Relaxed structures: Fm-3m ThN(111) on P63mc GaN(0001)A

3 cells of ThN(111) on 4 of GaN(0001)A, with [11-2] along [11-20]; the film is strained by +0.7% and +0.7% in the plane and −0.8% along its normal. The learned potential PET-MAD placed the film on the substrate, for up to three pairs of terminations. DFT then relaxed up to 6 Å on each side of the interface, with the rest of the substrate held and the rest of the film rigid, and the same atoms of each slab alone.

The strained slab of Fm-3m ThN(111) alone (12 N and 12 Th atoms), relaxed in r2SCAN+rVV10:
24
Lattice="6.3647 0 0 -3.1824 5.512 0 0 0 23.04" pbc="T T F"
Th 1.061 0.024 6.661
Th 4.244 1.861 6.663
Th 1.061 3.698 6.661
N 5.297 0.012 8.02
N 2.116 1.849 8.02
N -1.067 3.685 8.02
Th 3.176 0.014 9.497
Th -0.005 1.852 9.498
Th 3.177 3.69 9.497
N 1.057 0.015 11.047
N 4.239 1.852 11.047
N 1.057 3.689 11.047
Th 5.296 0.011 12.484
Th 2.113 1.848 12.484
Th -1.069 3.686 12.484
N 3.183 0.013 13.716
N 0 1.85 13.716
N 3.183 3.688 13.716
Th 1.044 0.016 15.584
Th 4.227 1.854 15.584
Th 1.044 3.691 15.584
N 5.287 0.015 16.327
N 2.104 1.852 16.327
N -1.078 3.689 16.327

The interface (36 Ga, 48 N and 12 Th atoms), relaxed in r2SCAN+rVV10:
96
Lattice="6.3647 0 0 -3.1824 5.512 0 0 0 50.4" pbc="T T F"
Ga 3.207 3.675 7.365
N 3.183 3.672 9.297
N 1.587 0.918 9.444
N 4.774 0.918 9.443
N -0.002 3.671 9.445
Ga -0.001 1.836 9.838
Ga 3.182 1.805 9.889
Ga -1.565 4.608 9.89
Ga 1.565 4.607 9.887
N 0.001 1.837 11.902
N 3.183 1.847 11.898
N -1.599 4.588 11.898
N 1.6 4.588 11.897
Ga 1.589 0.92 12.47
Ga 4.778 0.92 12.47
Ga 0.001 3.671 12.47
Ga 3.183 3.675 12.494
N 1.591 0.919 14.454
N 4.774 0.919 14.454
N 0 3.675 14.454
N 3.182 3.675 14.454
Ga 0 1.837 15.093
Ga 3.182 1.837 15.093
Ga -1.591 4.593 15.093
Ga 1.591 4.593 15.093
N 0 1.837 17.045
N 3.182 1.837 17.045
N -1.591 4.593 17.045
N 1.591 4.593 17.045
Ga 1.591 0.919 17.684
Ga 4.774 0.919 17.684
Ga 0 3.675 17.684
Ga 3.182 3.675 17.684
N 1.591 0.919 19.636
N 4.774 0.919 19.636
N 0 3.675 19.636
N 3.182 3.675 19.636
Ga 0 1.837 20.275
Ga 3.182 1.837 20.275
Ga -1.591 4.593 20.275
Ga 1.591 4.593 20.275
N 0 1.837 22.228
N 3.182 1.837 22.228
N -1.591 4.593 22.228
N 1.591 4.593 22.228
Ga 1.591 0.919 22.867
Ga 4.774 0.919 22.867
Ga 0 3.675 22.867
Ga 3.182 3.675 22.867
N 1.591 0.919 24.819
N 4.774 0.919 24.819
N 0 3.675 24.819
N 3.182 3.675 24.819
Ga 0 1.837 25.458
Ga 3.182 1.837 25.458
Ga -1.591 4.593 25.458
Ga 1.591 4.593 25.458
N 0.002 1.839 27.414
N 3.182 1.836 27.414
N -1.593 4.595 27.414
N 1.591 4.594 27.417
Ga 1.591 0.919 28.043
Ga 4.776 0.923 28.035
Ga -0.004 3.675 28.035
Ga 3.185 3.671 28.035
N 1.591 0.919 29.991
N 4.781 0.936 29.982
N -0.017 3.674 29.984
N 3.193 3.661 29.983
Ga 0.017 1.838 30.75
Ga 3.174 1.824 30.751
Ga -1.6 4.609 30.752
Th 1.593 4.595 31.259
Th 1.588 0.922 33.494
Th -1.588 2.754 33.522
N -0.442 1.077 34.82
N 2.75 2.586 34.836
N -0.735 4.591 34.835
Th 3.727 0.882 36.343
Th 0.543 2.779 36.346
Th 3.669 4.593 36.343
N 1.583 0.911 37.847
N 4.768 2.749 37.85
N 1.587 4.593 37.919
Th 5.827 0.913 39.312
Th 2.645 2.751 39.312
Th -0.537 4.588 39.312
N 3.714 0.916 40.544
N 0.532 2.753 40.544
N -2.65 4.59 40.544
Th 1.576 0.919 42.411
Th 4.759 2.756 42.411
Th 1.576 4.594 42.411
N 5.818 0.917 43.155
N 2.636 2.755 43.155
N -0.546 4.592 43.155

The interface (36 Ga, 48 N and 12 Th atoms), relaxed in r2SCAN+rVV10:
96
Lattice="6.3647 0 0 -3.1824 5.512 0 0 0 48" pbc="T T F"
Ga 3.207 3.675 6.523
N 3.183 3.672 8.456
N 1.587 0.918 8.603
N 4.774 0.918 8.602
N -0.002 3.671 8.603
Ga -0.001 1.836 8.996
Ga 3.182 1.805 9.047
Ga -1.565 4.608 9.049
Ga 1.565 4.607 9.046
N 0.001 1.837 11.06
N 3.183 1.847 11.056
N -1.599 4.588 11.057
N 1.6 4.588 11.055
Ga 1.589 0.92 11.629
Ga 4.778 0.92 11.628
Ga 0.001 3.671 11.628
Ga 3.183 3.675 11.653
N 1.591 0.919 13.612
N 4.774 0.919 13.612
N 0 3.675 13.612
N 3.182 3.675 13.612
Ga 0 1.837 14.251
Ga 3.182 1.837 14.251
Ga -1.591 4.593 14.251
Ga 1.591 4.593 14.251
N 0 1.837 16.203
N 3.182 1.837 16.203
N -1.591 4.593 16.203
N 1.591 4.593 16.203
Ga 1.591 0.919 16.842
Ga 4.774 0.919 16.842
Ga 0 3.675 16.842
Ga 3.182 3.675 16.842
N 1.591 0.919 18.795
N 4.774 0.919 18.795
N 0 3.675 18.795
N 3.182 3.675 18.795
Ga 0 1.837 19.434
Ga 3.182 1.837 19.434
Ga -1.591 4.593 19.434
Ga 1.591 4.593 19.434
N 0 1.837 21.386
N 3.182 1.837 21.386
N -1.591 4.593 21.386
N 1.591 4.593 21.386
Ga 1.591 0.919 22.025
Ga 4.774 0.919 22.025
Ga 0 3.675 22.025
Ga 3.182 3.675 22.025
N 1.591 0.919 23.977
N 4.774 0.919 23.977
N 0 3.675 23.977
N 3.182 3.675 23.977
Ga 0 1.837 24.616
Ga 3.182 1.837 24.616
Ga -1.591 4.593 24.616
Ga 1.591 4.593 24.616
N 3.201 1.81 26.574
N 0.015 1.867 26.574
N -1.624 4.591 26.574
N 1.591 4.593 26.558
Ga 1.591 0.919 27.178
Ga 4.816 0.904 27.203
Ga 3.148 3.645 27.203
Ga -0.009 3.719 27.203
N 1.591 0.918 29.149
N 4.896 0.909 29.144
N 3.112 3.573 29.144
N -0.053 3.786 29.144
Ga 3.257 1.735 29.726
Ga 0.051 1.953 29.726
Ga -1.718 4.58 29.726
Th 1.591 4.593 30.686
N 3.581 1.142 31.632
N 0.402 2.53 31.631
N -2.393 4.595 31.632
Th 1.591 0.918 32.76
Th 4.773 2.756 32.785
N -0.426 1.112 34.573
N 2.767 2.568 34.564
N -0.752 4.589 34.563
Th 3.731 0.88 35.833
Th 0.552 2.793 35.833
Th 3.669 4.592 35.833
N 1.588 0.915 37.319
N 4.771 2.752 37.319
N 1.588 4.589 37.319
Th 5.825 0.913 38.8
Th 2.643 2.75 38.8
Th -0.54 4.588 38.8
N 3.713 0.916 40.276
N 0.53 2.754 40.276
N 3.713 4.591 40.276
Th 1.587 0.921 41.622
Th 4.769 2.759 41.622
Th 1.587 4.596 41.622

The strained slab of Fm-3m ThN(111) alone (12 N and 12 Th atoms), relaxed in r2SCAN+rVV10:
24
Lattice="6.3647 0 0 -3.1824 5.512 0 0 0 23.04" pbc="T T F"
N 3.701 0.916 6.69
N 0.518 2.753 6.69
N 3.701 4.591 6.69
Th 1.579 0.916 7.381
Th 4.762 2.753 7.381
Th 1.579 4.59 7.381
N 5.824 0.918 9.273
N 2.642 2.756 9.273
N -0.541 4.593 9.273
Th 3.701 0.916 10.55
Th 0.519 2.753 10.55
Th 3.701 4.591 10.55
N 1.579 0.914 12.019
N 4.761 2.751 12.019
N 1.579 4.588 12.019
Th 5.816 0.912 13.501
Th 2.633 2.749 13.501
Th -0.549 4.587 13.501
N 3.703 0.916 14.976
N 0.521 2.753 14.976
N 3.703 4.59 14.976
Th 1.577 0.921 16.322
Th 4.76 2.758 16.322
Th 1.577 4.595 16.322
